Relaxed structures from a DFT study of these cases:
- the reaction Zr(acac)* + F* + Hacac(g) → Zr(acac)2* + HF(g) at a top Zr atom (originally bonded to already come out onto the surface, 6.4 Å from its site, and has 6 F) on fluorinated monoclinic ZrO2(-111), with 18.0 F per nm²
- the reaction Zr(acac)2* + 2 F* → Zr vacancy + ZrF2(acac)2(g) at a top Zr atom (originally bonded to already come out onto the surface, 6.4 Å from its site, and has 6 F) on fluorinated monoclinic ZrO2(-111), with 18.0 F per nm²
- the reaction Zr* + 4 F* → Zr vacancy + ZrF4(g) at a top Zr atom (originally bonded to already come out onto the surface, 6.4 Å from its site, and has 6 F) on fluorinated monoclinic ZrO2(-111), with 18.0 F per nm²
- the reaction Zr* + 4 F* + 2 Hacac(g) → Zr vacancy + ZrF2(acac)2(g) + 2 HF(g) at a top Zr atom (originally bonded to already come out onto the surface, 6.4 Å from its site, and has 6 F) on fluorinated monoclinic ZrO2(-111), with 18.0 F per nm²
- the reaction Zr(acac)* + F* + Sn(acac)2(g) → Zr(acac)2* + SnF(acac)(g) at a top Zr atom (originally bonded to already come out onto the surface, 6.4 Å from its site, and has 6 F) on fluorinated monoclinic ZrO2(-111), with 18.0 F per nm²
- the reaction Zr* + 4 F* + 2 Sn(acac)2(g) → Zr vacancy + ZrF2(acac)2(g) + 2 SnF(acac)(g) at a top Zr atom (originally bonded to already come out onto the surface, 6.4 Å from its site, and has 6 F) on fluorinated monoclinic ZrO2(-111), with 18.0 F per nm²
- a top Zr atom (originally bonded to already come out onto the surface, 6.4 Å from its site, and has 6 F) carrying 1 acac (the surface has 1 F fewer) on fluorinated monoclinic ZrO2(-111), with 18.0 F per nm²
- a top Zr atom (originally bonded to already come out onto the surface, 6.4 Å from its site, and has 6 F) carrying 2 acac (the surface has 2 F fewer) on fluorinated monoclinic ZrO2(-111), with 18.0 F per nm²

They can include metastable forms and reference structures, such as a clean host or a free molecule. Learned potentials proposed many of the starting structures, and made any amorphous part.

A slab (C10F46H14O52Zr36), relaxed in r2SCAN+rVV10 with the first 48 atoms held:
158
Lattice="11.9703 0 0 -4.9808 11.1149 0 0 0 30" pbc="T T F"
F 9.416 1.998 6.005
F 3.769 5.708 6.004
F -1.879 9.416 6
F 6.556 1.361 6.582
F 0.907 5.067 6.582
F 7.224 8.771 6.582
F 2.499 2.951 6.812
F 8.819 6.657 6.812
F 3.168 10.36 6.813
F -0.054 2.424 6.918
F 6.268 6.127 6.92
F 0.618 9.832 6.919
F 1.662 0.015 7.116
F 7.983 3.722 7.116
F 2.332 7.427 7.116
F 10.669 0.321 7.457
F 5.018 4.027 7.457
F -0.633 7.733 7.457
Zr 9.733 2.516 7.792
Zr 4.082 6.221 7.793
Zr -1.568 9.925 7.79
O 4.276 0.652 7.855
O -1.375 4.358 7.854
O 4.945 8.062 7.856
Zr 6.382 0.217 8.083
Zr 0.73 3.923 8.081
Zr 7.05 7.628 8.082
Zr 3.832 2.529 8.253
Zr -1.818 6.235 8.253
Zr 4.502 9.94 8.254
F 8.421 0.907 8.529
F 2.77 4.612 8.528
F -2.88 8.319 8.529
Zr 0.496 0.382 8.725
Zr 6.815 4.087 8.724
Zr 1.165 7.793 8.724
F 1.828 2.098 8.913
F 8.149 5.802 8.914
F 2.499 9.507 8.915
O 5.924 2.207 8.965
O 0.273 5.912 8.964
O 6.593 9.617 8.966
O -0.662 2.122 9.224
O 5.658 5.827 9.225
O 0.008 9.533 9.225
O 8.57 3.279 9.473
O 2.92 6.984 9.473
O -2.73 10.69 9.473
O 3.843 2.954 10.192
O -1.807 6.671 10.202
O 4.531 10.401 10.201
O 6.665 0.234 10.545
O 0.999 3.933 10.515
O 7.344 7.631 10.566
O 0.227 0.308 10.817
O 6.557 4.004 10.826
O 0.901 7.715 10.841
Zr 5.552 2.025 11.132
Zr -0.101 5.745 11.159
Zr 6.207 9.431 11.156
O 4.248 0.459 11.326
Zr -0.263 2.356 11.283
O -1.399 4.158 11.319
O 4.918 7.857 11.252
Zr 0.409 9.77 11.346
Zr 6.049 6.069 11.381
Zr 8.619 3.556 11.483
Zr 2.97 7.24 11.531
Zr -2.687 10.992 11.521
O 9.762 1.749 11.632
O 4.093 5.427 11.601
O -1.572 9.174 11.612
Zr 8.471 0.146 11.794
Zr 2.777 3.861 11.775
Zr -2.849 7.571 11.788
O 1.742 1.902 12.09
O 8.123 5.57 12.117
O 2.5 9.308 12.056
O 7.357 1.984 12.331
O 1.672 5.672 12.344
O -3.963 9.431 12.33
O 4.447 2.88 12.646
O -1.162 6.638 12.682
O 5.17 10.278 12.711
F -0.23 2.748 13.371
O 6.108 6.519 13.427
O 0.526 10.087 13.392
O 3.327 7.431 13.629
F 8.913 3.698 13.652
O 2.661 0.075 13.831
O 2.453 3.741 13.926
O -3.257 7.468 13.945
O 8.117 0.063 13.959
O 6.453 3.884 14.081
F 0.827 7.587 14.141
Zr 7.722 5.48 14.232
Zr 2.248 9.208 14.172
O 0.203 0.192 14.293
Zr 1.432 1.843 14.308
Zr -3.516 9.51 14.514
O 5.637 1.459 14.617
Zr 7.547 2.094 14.557
Zr 4.548 3.369 14.622
F 0.045 5.26 14.55
Zr 2.052 5.728 14.699
Zr -1.212 7.04 14.728
F 6.372 8.863 14.747
Zr 5.278 10.942 14.753
O -1.516 9.037 14.933
F 9.672 1.757 14.966
O 4.144 5.33 15.046
Zr -0.54 10.928 15.024
Zr 4.919 7.189 15.144
F 4.059 9.263 15.298
F -2.508 5.609 15.434
F 3.262 1.852 15.474
F 6.775 6.261 15.844
F 1.221 9.896 15.798
F 2.619 7.378 15.883
F 0.64 2.368 15.956
F 7.957 3.677 16.018
F 1.869 4.868 16.403
F -3.703 9.75 16.404
F 7.441 1.382 16.507
F -0.336 7.009 16.463
F 5.407 3.254 16.57
F 5.567 10.866 16.638
F -0.85 10.992 16.917
F 5.008 7.512 17.017
H 8.285 7.295 17.684
Zr 7.056 3.015 17.924
H -0.692 1.562 18.039
H -1.964 7.266 18.195
H -0.906 5.118 18.309
C -1.864 4.622 18.372
O 7.767 4.893 18.413
C 8.951 5.402 18.377
C -2.964 6.89 18.396
H 0.235 3.022 18.473
C 10.073 3.235 18.518
O 8.967 2.57 18.563
C -0.655 2.437 18.69
H 2.914 4.49 18.651
H 0.506 10.029 18.847
O 6.476 1.323 18.988
O 5.511 3.759 19.109
C 5.317 0.941 19.398
C 4.393 3.204 19.422
H 8.677 7.237 19.38
C 4.248 1.824 19.557
C 3.249 4.134 19.632
H -0.622 2.068 19.72
C 0.217 10.61 19.725
H 3.288 1.427 19.852
H -0.792 10.34 20.026
H 2.413 3.652 20.135
H 3.581 5.01 20.19
H 0.924 10.368 20.522

A slab (C10F46H14O52Zr36), relaxed in r2SCAN+rVV10 with the first 48 atoms held:
158
Lattice="11.9703 0 0 -4.9808 11.1149 0 0 0 30" pbc="T T F"
F 9.416 1.998 6.005
F 3.769 5.708 6.004
F -1.879 9.416 6
F 6.556 1.361 6.582
F 0.907 5.067 6.582
F 7.224 8.771 6.582
F 2.499 2.951 6.812
F 8.819 6.657 6.812
F 3.168 10.36 6.813
F -0.054 2.424 6.918
F 6.268 6.127 6.92
F 0.618 9.832 6.919
F 1.662 0.015 7.116
F 7.983 3.722 7.116
F 2.332 7.427 7.116
F 10.669 0.321 7.457
F 5.018 4.027 7.457
F -0.633 7.733 7.457
Zr 9.733 2.516 7.792
Zr 4.082 6.221 7.793
Zr -1.568 9.925 7.79
O 4.276 0.652 7.855
O -1.375 4.358 7.854
O 4.945 8.062 7.856
Zr 6.382 0.217 8.083
Zr 0.73 3.923 8.081
Zr 7.05 7.628 8.082
Zr 3.832 2.529 8.253
Zr -1.818 6.235 8.253
Zr 4.502 9.94 8.254
F 8.421 0.907 8.529
F 2.77 4.612 8.528
F -2.88 8.319 8.529
Zr 0.496 0.382 8.725
Zr 6.815 4.087 8.724
Zr 1.165 7.793 8.724
F 1.828 2.098 8.913
F 8.149 5.802 8.914
F 2.499 9.507 8.915
O 5.924 2.207 8.965
O 0.273 5.912 8.964
O 6.593 9.617 8.966
O -0.662 2.122 9.224
O 5.658 5.827 9.225
O 0.008 9.533 9.225
O 8.57 3.279 9.473
O 2.92 6.984 9.473
O -2.73 10.69 9.473
O 3.828 2.948 10.213
O -1.824 6.637 10.2
O 4.529 10.383 10.206
O 6.659 0.252 10.536
O 0.972 3.884 10.505
O 7.359 7.632 10.562
O 0.24 0.306 10.831
O 6.562 3.999 10.819
O 0.875 7.721 10.827
Zr 5.523 2.029 11.126
Zr -0.075 5.72 11.123
Zr 6.225 9.427 11.164
O 4.235 0.471 11.323
Zr -0.279 2.347 11.285
O 4.945 7.863 11.257
Zr 0.393 9.775 11.34
O -1.394 4.139 11.4
Zr 6.035 6.065 11.351
Zr 8.621 3.545 11.481
Zr 2.956 7.233 11.542
O 9.715 1.743 11.57
O 4.101 5.436 11.556
O -1.587 9.15 11.572
Zr -2.692 10.954 11.551
Zr 8.459 0.122 11.771
Zr 2.785 3.906 11.827
Zr -2.865 7.577 11.787
O 2.444 9.319 12.02
O 8.081 5.556 12.138
O 1.731 1.909 12.155
O 1.699 5.669 12.165
O 7.334 1.989 12.352
O -3.98 9.405 12.399
O 4.56 3.009 12.69
O -1.189 6.596 12.66
O 5.21 10.35 12.706
F -0.347 2.446 13.416
O 0.458 10.098 13.395
O 5.981 6.317 13.454
O 3.466 7.6 13.575
O 2.699 0.024 13.697
F 8.85 3.655 13.706
O -3.243 7.414 13.923
O 3.111 11.088 13.936
O 2.448 3.71 13.963
F 0.796 7.57 13.998
Zr 2.184 9.129 14.138
Zr 1.45 1.732 14.25
Zr 7.691 5.537 14.226
F 0.095 5.064 14.283
Zr 7.515 1.956 14.492
O 0.237 0.108 14.561
O 5.613 1.369 14.56
O 6.582 3.808 14.612
Zr -1.138 6.906 14.627
Zr 4.58 3.301 14.698
F 6.214 8.793 14.657
Zr -3.512 9.421 14.72
Zr 5.235 10.787 14.77
O -1.421 8.862 14.951
F 9.587 1.622 15.083
Zr 4.743 7.055 15.14
Zr -0.623 10.836 15.056
O 3.972 5.179 15.289
F 3.254 1.809 15.425
F 9.467 5.533 15.442
F 3.884 9.238 15.448
Zr 1.789 5.144 15.481
F 0.895 2.985 15.776
F 6.682 6.253 15.845
F 2.489 7.1 15.796
F 1.124 9.737 15.809
F -2.537 10.734 16.108
F 0.089 6.392 16.244
F 8.093 8.559 16.382
F 7.375 1.601 16.535
F 5.623 10.7 16.656
F 5.125 3.004 16.76
F 4.831 0.437 16.941
F 4.8 7.457 17.029
F 2.015 4.689 17.303
Zr 6.013 1.696 18.218
H 1.073 8.415 18.204
H 10.498 1.86 18.277
H 2.782 8.028 18.533
H 1.636 2.204 18.638
H 6.101 6.236 18.597
H 4.335 9.811 18.688
C 3.536 10.53 18.802
C 1.922 8.611 18.86
C 2.221 10.072 18.87
C 8.838 0.762 18.977
O 7.949 1.69 19.043
O 1.212 10.865 18.982
H 10.949 0.381 19.141
C 10.251 1.213 19.123
O 6.188 3.576 19.111
O 4.216 1.825 19.237
C 5.301 4.458 19.404
C 3.459 2.846 19.46
C 2.008 2.546 19.608
C 3.949 4.145 19.552
C 5.803 5.847 19.576
H 3.253 4.944 19.754
H 1.435 3.418 19.913
H 1.631 8.303 19.869
H 10.34 1.818 20.028
H 5.046 6.51 19.989
H 6.692 5.837 20.208
H 1.871 1.725 20.313

A slab (C10F46H14O52Zr36), relaxed in r2SCAN+rVV10 with the first 48 atoms held:
158
Lattice="11.9703 0 0 -4.9808 11.1149 0 0 0 30" pbc="T T F"
F 9.416 1.998 6.005
F 3.769 5.708 6.004
F -1.879 9.416 6
F 6.556 1.361 6.582
F 0.907 5.067 6.582
F 7.224 8.771 6.582
F 2.499 2.951 6.812
F 8.819 6.657 6.812
F 3.168 10.36 6.813
F -0.054 2.424 6.918
F 6.268 6.127 6.92
F 0.618 9.832 6.919
F 1.662 0.015 7.116
F 7.983 3.722 7.116
F 2.332 7.427 7.116
F 10.669 0.321 7.457
F 5.018 4.027 7.457
F -0.633 7.733 7.457
Zr 9.733 2.516 7.792
Zr 4.082 6.221 7.793
Zr -1.568 9.925 7.79
O 4.276 0.652 7.855
O -1.375 4.358 7.854
O 4.945 8.062 7.856
Zr 6.382 0.217 8.083
Zr 0.73 3.923 8.081
Zr 7.05 7.628 8.082
Zr 3.832 2.529 8.253
Zr -1.818 6.235 8.253
Zr 4.502 9.94 8.254
F 8.421 0.907 8.529
F 2.77 4.612 8.528
F -2.88 8.319 8.529
Zr 0.496 0.382 8.725
Zr 6.815 4.087 8.724
Zr 1.165 7.793 8.724
F 1.828 2.098 8.913
F 8.149 5.802 8.914
F 2.499 9.507 8.915
O 5.924 2.207 8.965
O 0.273 5.912 8.964
O 6.593 9.617 8.966
O -0.662 2.122 9.224
O 5.658 5.827 9.225
O 0.008 9.533 9.225
O 8.57 3.279 9.473
O 2.92 6.984 9.473
O -2.73 10.69 9.473
O 3.843 2.954 10.192
O -1.807 6.671 10.201
O 4.531 10.4 10.201
O 6.665 0.234 10.546
O 0.999 3.932 10.515
O 7.344 7.631 10.565
O 0.227 0.308 10.817
O 6.557 4.004 10.826
O 0.901 7.715 10.841
Zr 5.552 2.025 11.132
Zr -0.101 5.744 11.158
Zr 6.207 9.431 11.156
O 4.248 0.459 11.326
Zr -0.263 2.356 11.284
O -1.399 4.158 11.319
O 4.919 7.856 11.252
Zr 0.409 9.77 11.348
Zr 6.049 6.068 11.381
Zr 8.619 3.556 11.483
Zr 2.97 7.24 11.531
Zr -2.687 10.993 11.521
O 9.761 1.749 11.632
O 4.093 5.427 11.601
O -1.572 9.174 11.613
Zr 8.471 0.145 11.795
Zr 2.777 3.861 11.775
Zr -2.849 7.571 11.787
O 1.742 1.903 12.09
O 8.122 5.57 12.117
O 2.5 9.307 12.058
O 7.356 1.983 12.333
O 1.672 5.672 12.341
O -3.963 9.432 12.33
O 4.447 2.88 12.647
O -1.163 6.636 12.681
O 5.17 10.279 12.711
F -0.23 2.748 13.371
O 6.108 6.519 13.427
O 0.528 10.09 13.392
O 3.328 7.43 13.629
F 8.913 3.698 13.652
O 2.661 0.076 13.832
O 2.453 3.742 13.927
O -3.257 7.469 13.944
O 8.117 0.062 13.961
O 6.453 3.885 14.081
F 0.825 7.588 14.13
Zr 7.724 5.48 14.233
Zr 2.248 9.206 14.175
O 0.203 0.193 14.293
Zr 1.433 1.843 14.308
F 0.046 5.259 14.546
Zr -3.515 9.511 14.514
O 5.637 1.461 14.618
Zr 7.546 2.094 14.557
Zr 4.548 3.37 14.622
Zr 2.05 5.73 14.699
Zr -1.211 7.041 14.725
F 6.374 8.864 14.747
Zr 5.279 10.942 14.754
O -1.515 9.037 14.933
F 9.672 1.757 14.967
O 4.143 5.332 15.048
Zr -0.541 10.929 15.024
Zr 4.922 7.19 15.139
F 4.062 9.263 15.297
F -2.506 5.61 15.433
F 3.263 1.853 15.475
F 6.777 6.263 15.844
F 1.219 9.898 15.799
F 2.606 7.389 15.878
F 0.641 2.369 15.956
F 7.957 3.679 16.019
F 1.867 4.873 16.403
F -3.702 9.751 16.403
F 7.442 1.383 16.508
F -0.328 7.008 16.456
F 5.409 3.256 16.571
F 5.568 10.865 16.638
F -0.853 10.991 16.916
F 5.001 7.504 17.014
H 8.288 7.295 17.679
Zr 7.057 3.016 17.923
H -0.694 1.557 18.048
H -1.962 7.266 18.191
H -0.904 5.118 18.3
C -1.863 4.622 18.367
O 7.769 4.894 18.415
C 8.952 5.403 18.375
C -2.962 6.891 18.393
H 0.236 3.022 18.457
C 10.075 3.236 18.516
O 8.969 2.57 18.562
C -0.653 2.439 18.687
H 2.923 4.491 18.652
H 0.502 10.025 18.839
O 6.479 1.321 18.986
O 5.514 3.755 19.113
C 5.322 0.937 19.395
C 4.395 3.198 19.423
H 8.678 7.239 19.376
C 4.251 1.819 19.554
C 3.251 4.127 19.632
H -0.612 2.083 19.722
C 0.222 10.605 19.719
H 3.291 1.421 19.848
H -0.785 10.337 20.028
H 2.411 3.641 20.125
H 3.579 4.999 20.199
H 0.935 10.361 20.511

A slab (C10F46H14O52Zr36), relaxed in r2SCAN+rVV10 with the first 48 atoms held:
158
Lattice="11.9703 0 0 -4.9808 11.1149 0 0 0 30" pbc="T T F"
F 9.416 1.998 6.005
F 3.769 5.708 6.004
F -1.879 9.416 6
F 6.556 1.361 6.582
F 0.907 5.067 6.582
F 7.224 8.771 6.582
F 2.499 2.951 6.812
F 8.819 6.657 6.812
F 3.168 10.36 6.813
F -0.054 2.424 6.918
F 6.268 6.127 6.92
F 0.618 9.832 6.919
F 1.662 0.015 7.116
F 7.983 3.722 7.116
F 2.332 7.427 7.116
F 10.669 0.321 7.457
F 5.018 4.027 7.457
F -0.633 7.733 7.457
Zr 9.733 2.516 7.792
Zr 4.082 6.221 7.793
Zr -1.568 9.925 7.79
O 4.276 0.652 7.855
O -1.375 4.358 7.854
O 4.945 8.062 7.856
Zr 6.382 0.217 8.083
Zr 0.73 3.923 8.081
Zr 7.05 7.628 8.082
Zr 3.832 2.529 8.253
Zr -1.818 6.235 8.253
Zr 4.502 9.94 8.254
F 8.421 0.907 8.529
F 2.77 4.612 8.528
F -2.88 8.319 8.529
Zr 0.496 0.382 8.725
Zr 6.815 4.087 8.724
Zr 1.165 7.793 8.724
F 1.828 2.098 8.913
F 8.149 5.802 8.914
F 2.499 9.507 8.915
O 5.924 2.207 8.965
O 0.273 5.912 8.964
O 6.593 9.617 8.966
O -0.662 2.122 9.224
O 5.658 5.827 9.225
O 0.008 9.533 9.225
O 8.57 3.279 9.473
O 2.92 6.984 9.473
O -2.73 10.69 9.473
O 3.848 2.962 10.192
O -1.804 6.679 10.197
O 4.529 10.399 10.203
O 1.003 3.932 10.517
O 6.666 0.233 10.552
O 7.343 7.632 10.562
O 0.226 0.308 10.816
O 6.559 4.004 10.825
O 0.9 7.719 10.839
Zr 5.548 2.028 11.136
Zr -0.097 5.742 11.152
O 4.918 7.854 11.243
Zr 6.205 9.431 11.155
O 4.246 0.456 11.301
Zr -0.262 2.355 11.287
O -1.399 4.158 11.299
Zr 6.053 6.065 11.381
Zr 0.405 9.773 11.356
Zr 8.621 3.563 11.479
Zr 2.97 7.246 11.528
Zr -2.686 11 11.516
O 9.764 1.749 11.645
O 4.101 5.428 11.618
O -1.568 9.175 11.635
Zr 8.47 0.141 11.798
Zr 2.783 3.858 11.779
Zr -2.854 7.567 11.781
O 1.748 1.902 12.084
O 8.128 5.577 12.116
O 2.478 9.312 12.075
O 7.359 1.982 12.333
O 1.678 5.677 12.333
O -3.96 9.434 12.328
O 4.437 2.85 12.657
O -1.174 6.625 12.668
O 5.163 10.262 12.712
F -0.203 2.789 13.365
O 6.137 6.555 13.422
O 0.515 10.147 13.418
F 8.933 3.708 13.631
O 3.337 7.446 13.619
O 2.689 0.085 13.831
O 2.46 3.754 13.93
O -3.24 7.483 13.949
O 8.117 0.07 13.964
O 6.446 3.911 13.987
F 0.801 7.621 14.041
O 0.209 0.218 14.228
Zr 7.732 5.469 14.25
Zr 2.244 9.214 14.197
Zr 1.45 1.858 14.309
Zr 7.558 2.114 14.527
F 0.05 5.272 14.519
Zr -3.498 9.535 14.491
Zr 4.565 3.409 14.637
O 5.658 1.491 14.682
Zr 2.051 5.763 14.676
Zr -1.207 7.052 14.697
Zr 5.297 10.972 14.744
F 6.417 8.891 14.775
F 9.686 1.782 14.932
O 4.136 5.38 15.011
O -1.509 9.055 14.979
Zr -0.527 10.95 15.049
Zr 4.948 7.216 15.08
F 4.086 9.27 15.264
F -2.473 5.6 15.413
F 3.282 1.858 15.476
F 6.797 6.3 15.844
F 2.499 7.492 15.823
F 1.203 9.914 15.823
F 7.913 3.701 15.932
F 0.647 2.347 15.96
F 1.879 4.918 16.375
F -0.288 6.998 16.412
F -3.668 9.957 16.363
F 7.535 1.34 16.504
F 5.481 3.448 16.504
F 5.578 10.852 16.617
H -0.551 4.151 17.029
F 4.938 7.49 16.973
O -0.811 11.053 17.07
H -2.363 9.019 17.827
Zr 7.06 2.835 17.937
H -0.674 8.534 17.872
C -0.752 4.33 18.09
O 9.108 3.302 18.163
C 9.748 4.393 18.286
C -1.01 10.585 18.256
H -0.245 5.245 18.38
C -1.423 9.16 18.363
O 5.158 2.139 18.55
H 6.385 7.314 18.536
H -0.346 3.466 18.617
C 9.108 5.61 18.604
O 6.924 4.728 18.676
H -2.244 6.486 18.73
C 7.749 5.725 18.827
C 7.127 6.998 19.273
C 4.104 0.229 19.413
F 7.512 1.708 19.421
H 7.864 7.784 19.419
H -1.535 8.854 19.401
C 4.651 1.513 19.531
H 6.585 6.824 20.206
H -1.193 10.869 20.331
H 4.366 3.221 20.749
C 4.698 2.187 20.863
H 5.742 2.214 21.185
H 4.099 1.681 21.615
